Relaxed point defects in Ni2GaSi3 (P42/mcm)

Each is one defect in a periodic cell, named by the atoms that it adds and removes. Nearby atoms may have rearranged, and its site needn't be the most stable one. Unless it was free, the lattice is the bulk crystal's, which may come from another functional.

One interstitial H atom (Ga2HNi4Si6), relaxed in r2SCAN with the lattice free:
13
Lattice="0 0 5.6163 5.2968 0.0011 0 0.001 5.5018 0" pbc="T T T"
Si 5.279 2.647 1.438
Si 2.65 2.713 1.379
Si 2.636 5.433 1.367
Ga 0.026 0.019 1.473
Ni 3.842 1.35 2.788
Ni 1.365 3.992 2.788
Ga 0.026 0.019 4.103
Si 5.279 2.647 4.139
Si 2.65 2.713 4.198
Si 2.636 5.434 4.21
Ni 1.38 1.416 5.596
Ni 3.97 4.011 5.596
H 0.122 4.409 5.596
